Relaxed surfaces of Pt2Ti2Li2O9 (P-1)

Miller indices refer to the conventional cell with roughly a = 5.2 Å, b = 5.2 Å, c = 6.8 Å, alpha = 90.0°, beta = 90.0°, gamma = 120.0°. A slab's termination, or an adsorbate's site, needn't be the most stable one. Unless it was free, the lattice is the bulk crystal's, which may come from another functional.

A (-111) slab (6 Li, 27 O, 6 Pt and 6 Ti atoms), relaxed in r2SCAN:
45
Lattice="5.2189 0 0 2.5418 8.3342 0 0 0 24.4157" pbc="T T F"
O 5.43 7.378 6.855
Pt 3.105 0.789 7.54
O 1.53 1.794 7.524
O 5.551 4.723 7.52
Li 1.9 3.642 7.91
Ti 6.297 6.268 8.118
O 3.901 2.616 8.34
O 2.829 5.368 8.432
O 7.214 8.268 8.383
Ti 4.325 4.435 8.955
Pt 5.548 1.601 9.082
Li 3.587 7.161 9.397
O 5.238 6.113 9.544
O 6.153 3.387 9.732
O 1.769 0.581 9.892
O 4.879 1.509 10.96
O 3.959 4.196 10.975
O 3.1 7.036 11.223
Li 4.729 5.993 11.538
Pt 5.596 3.234 11.628
Ti 1.434 0.323 11.73
O 2.043 2.246 12.233
O 6.519 4.973 12.183
O 5.552 7.777 12.208
Ti 7.128 6.897 12.686
Pt 2.967 3.985 12.788
Li 3.834 1.226 12.877
O 0.244 0.184 13.192
O 4.603 3.024 13.441
O 3.684 5.71 13.456
O 6.793 6.638 14.524
O 2.409 3.832 14.684
O 3.324 1.107 14.872
Li 4.975 0.058 15.019
Pt 3.015 5.619 15.334
Ti 4.237 2.785 15.461
O 5.734 1.851 15.984
O 3.89 7.286 16.033
O 4.661 4.603 16.076
Ti 2.265 0.951 16.298
Li 1.443 3.577 16.506
O 3.011 2.496 16.895
O 1.814 5.425 16.891
Pt 5.457 6.431 16.875
O 5.675 8.175 17.56
